Relaxed surfaces of Te3Sr2Sb2 (R-3m)

Miller indices refer to the conventional cell with roughly a = 5.1 Å, c = 36.5 Å. A slab's termination, or an adsorbate's site, needn't be the most stable one. Unless it was free, the lattice is the bulk crystal's, which may come from another functional.

A (01-15) slab (8 Sb, 8 Sr and 12 Te atoms), relaxed in r2SCAN+rVV10 with the first 14 atoms held:
28
Lattice="5.0662 0 0 2.5331 14.3788 0 0 0 28.316" pbc="T T F"
Te 5.066 7.634 11.478
Sb 2.533 10.79 11.643
Sr 2.533 5.536 11.937
Te 5.066 3.223 12.269
Sr 2.533 0.909 12.601
Sb 5.066 10.034 12.895
Te 2.533 13.19 13.061
Te 2.533 5.403 15.255
Sb 5.066 8.559 15.421
Sr 5.066 3.305 15.715
Te 2.533 0.991 16.047
Sr 2.533 13.056 16.379
Sb 2.533 7.803 16.673
Te 5.066 10.959 16.838
Te 2.533 9.616 7.47
Sb 5.066 12.981 7.696
Sr 5.066 7.64 8.278
Te 2.533 5.286 8.593
Sb 2.533 12.013 8.851
Sr 5.066 3.08 8.979
Te 2.533 0.933 9.235
Te 5.066 3.281 19.081
Sr 2.533 1.134 19.337
Sb 2.533 6.58 19.465
Te 2.533 13.306 19.723
Sr 5.066 10.952 20.038
Sb 5.066 5.612 20.62
Te 2.533 8.976 20.846

A (0 1 -1 11) slab (8 Sb, 8 Sr and 12 Te atoms), relaxed in r2SCAN+rVV10 with the first 14 atoms held:
28
Lattice="5.0662 0 0 2.5331 20.2997 0 0 0 29.6596" pbc="T T F"
Te 2.533 2.003 12.585
Sr 5.066 4.121 12.939
Sb 2.533 17.126 13.052
Te 2.533 6.392 13.492
Sb 5.066 15.958 13.932
Sr 5.066 8.663 14.045
Te 2.533 10.781 14.399
Te 2.533 18.825 15.26
Sr 2.533 0.644 15.615
Sb 5.066 13.649 15.728
Te 5.066 2.915 16.168
Sb 2.533 12.481 16.608
Sr 2.533 5.186 16.721
Te 5.066 7.304 17.075
Sb 5.066 2.854 8.796
Sb 2.533 1.49 9.882
Te 5.066 5.419 9.854
Sr 2.533 7.507 10.451
Te 5.066 9.689 10.845
Sr 2.533 12.083 11.505
Te 5.066 14.236 11.69
Te 5.066 15.37 17.97
Sr 2.533 17.523 18.155
Te 5.066 19.917 18.815
Sr 5.066 1.799 19.209
Te 2.533 3.887 19.806
Sb 5.066 7.817 19.778
Sb 2.533 6.452 20.864

A (01-18) slab (16 Sb, 16 Sr and 24 Te atoms), relaxed in r2SCAN+rVV10 with the first 26 atoms held:
56
Lattice="10.1323 0 0 0 17.0342 0 0 0 28.1552" pbc="T T F"
Te 0 5.483 11.75
Te 5.066 5.483 11.75
Sr 2.533 7.631 11.767
Sr 7.599 7.631 11.767
Te 0 9.961 11.957
Te 5.066 9.961 11.957
Sr 2.533 12.29 12.146
Sr 7.599 12.29 12.146
Te 0 14.438 12.163
Te 5.066 14.438 12.163
Sb 2.533 0.444 13.025
Sb 7.599 0.444 13.025
Sb 0 16.463 14.078
Sb 5.066 16.463 14.078
Te 2.533 2.47 14.939
Te 7.599 2.47 14.939
Sr 0 4.617 14.956
Sr 5.066 4.617 14.956
Te 2.533 6.947 15.146
Te 7.599 6.947 15.146
Sr 0 9.277 15.335
Sr 5.066 9.277 15.335
Te 2.533 11.424 15.352
Te 7.599 11.424 15.352
Sb 0 14.465 16.213
Sb 5.066 14.465 16.213
Sb 0 6.497 7.627
Te 2.226 8.018 8.478
Te 7.906 8.018 8.478
Te 2.534 0.246 8.711
Te 7.598 0.246 8.711
Sr 0 10.47 8.781
Sr 5.066 10.474 8.752
Te 2.58 12.692 8.792
Te 7.552 12.692 8.792
Sr 0 15.132 9.054
Sr 5.066 15.137 9.055
Sb 0 4.041 9.418
Sb 5.066 3.536 9.747
Sb 2.541 2.309 10.562
Sb 7.591 2.309 10.562
Sb 2.513 13.233 17.442
Sb 7.62 13.233 17.442
Sr 2.543 1.633 18.007
Sr 7.589 1.633 18.007
Te 0 16.548 18.093
Te 5.066 16.527 18.106
Te 5.066 3.995 18.228
Te 0 4.185 18.295
Sr 2.616 6.308 18.396
Sr 7.516 6.308 18.396
Sb 5.066 10.213 18.492
Te 0 9.607 18.675
Sb 2.458 11.109 19.494
Sb 7.674 11.109 19.494
Te 5.066 7.838 19.953

A (01-18) slab (16 Sb, 16 Sr and 24 Te atoms), relaxed in r2SCAN+rVV10 with the first 26 atoms held:
56
Lattice="10.1323 0 0 0 17.0342 0 0 0 28.1552" pbc="T T F"
Te 0 5.483 11.75
Te 5.066 5.483 11.75
Sr 2.533 7.631 11.767
Sr 7.599 7.631 11.767
Te 0 9.961 11.957
Te 5.066 9.961 11.957
Sr 2.533 12.29 12.146
Sr 7.599 12.29 12.146
Te 0 14.438 12.163
Te 5.066 14.438 12.163
Sb 2.533 0.444 13.025
Sb 7.599 0.444 13.025
Sb 0 16.463 14.078
Sb 5.066 16.463 14.078
Te 2.533 2.47 14.939
Te 7.599 2.47 14.939
Sr 0 4.617 14.956
Sr 5.066 4.617 14.956
Te 2.533 6.947 15.146
Te 7.599 6.947 15.146
Sr 0 9.277 15.335
Sr 5.066 9.277 15.335
Te 2.533 11.424 15.352
Te 7.599 11.424 15.352
Sb 0 14.465 16.213
Sb 5.066 14.465 16.213
Sb 0 6.516 7.63
Te 2.23 8.036 8.481
Te 7.902 8.036 8.481
Te 2.535 0.243 8.72
Te 7.598 0.243 8.72
Sr 5.066 10.467 8.75
Sr 0 10.48 8.782
Te 2.582 12.696 8.794
Te 7.551 12.696 8.794
Sr 0 15.134 9.053
Sr 5.066 15.136 9.054
Sb 0 4.059 9.405
Sb 5.066 3.523 9.759
Sb 2.536 2.306 10.571
Sb 7.596 2.306 10.571
Sb 2.517 13.243 17.43
Sb 7.615 13.243 17.43
Sr 2.539 1.634 18.005
Sr 7.593 1.634 18.005
Te 0 16.545 18.096
Te 5.066 16.532 18.102
Te 5.066 3.994 18.232
Te 0 4.197 18.298
Sr 2.63 6.304 18.393
Sr 7.503 6.304 18.393
Sb 5.066 10.252 18.487
Te 0 9.704 18.675
Sb 2.473 11.156 19.508
Sb 7.66 11.156 19.508
Te 5.066 7.872 19.941

A (11-20) slab (10 Sb, 10 Sr and 15 Te atoms), relaxed in r2SCAN+rVV10 with the first 7 atoms held:
35
Lattice="8.7748 0 0 2.9249 12.3806 0 0 0 25.5323" pbc="T T F"
Te 0 0 12.766
Sr 5.85 1.823 12.766
Te 2.925 3.396 12.766
Sb 2.925 6.183 12.766
Sb 8.775 6.198 12.766
Te 8.775 8.985 12.766
Sr 5.85 10.557 12.766
Te 3.076 3.287 7.57
Sb 2.898 6.06 7.561
Sb 8.802 6.321 7.561
Te 8.624 9.094 7.57
Te 0 0 7.952
Sr 6.057 1.843 8.072
Sr 5.643 10.537 8.072
Sb 4.274 6.14 10.09
Sb 7.426 6.241 10.09
Sr 1.514 1.86 10.205
Sr 10.186 10.52 10.205
Te 4.387 0 10.259
Te 7.442 3.469 10.399
Te 4.257 8.911 10.399
Te 7.442 3.469 15.133
Te 4.257 8.911 15.133
Te 4.387 0 15.274
Sr 1.514 1.86 15.327
Sr 10.186 10.52 15.327
Sb 4.274 6.14 15.442
Sb 7.426 6.241 15.442
Sr 6.057 1.843 17.461
Sr 5.643 10.537 17.461
Te 0 0 17.581
Te 3.076 3.287 17.962
Sb 2.898 6.06 17.971
Sb 8.802 6.321 17.971
Te 8.624 9.094 17.962
